Relaxed surfaces of TiC2O6 (R-3)

Miller indices refer to the conventional cell with roughly a = 4.7 Å, c = 15.0 Å. A slab's termination, or an adsorbate's site, needn't be the most stable one. Unless it was free, the lattice is the bulk crystal's, which may come from another functional.

A (0001) slab (6 C, 18 O and 3 Ti atoms), relaxed in r2SCAN+rVV10:
27
Lattice="4.7402 0 0 -2.3701 4.1052 0 0 0 27.1537" pbc="T T F"
C 0 0 7.362
O -0.435 1.202 7.352
O 1.547 3.127 7.352
O -1.111 3.881 7.352
Ti 0 2.737 8.465
O 2.808 0.166 9.581
C 2.37 1.368 9.575
O 1.11 1.591 9.581
O 3.192 2.348 9.581
O -0.821 1.756 12.463
O 1.26 2.516 12.463
C 0 2.737 12.47
O -0.438 3.938 12.463
Ti 2.37 1.368 13.577
C 0 0 14.684
O 3.48 0.221 14.69
O 0.821 0.981 14.69
O 2.809 2.904 14.69
O 1.548 0.389 17.572
O 3.63 1.146 17.572
C 2.37 1.368 17.579
O 1.933 2.57 17.572
Ti 0 0 18.689
O 0.435 1.535 19.802
C 0 2.737 19.791
O -1.259 2.961 19.802
O 0.823 3.715 19.802
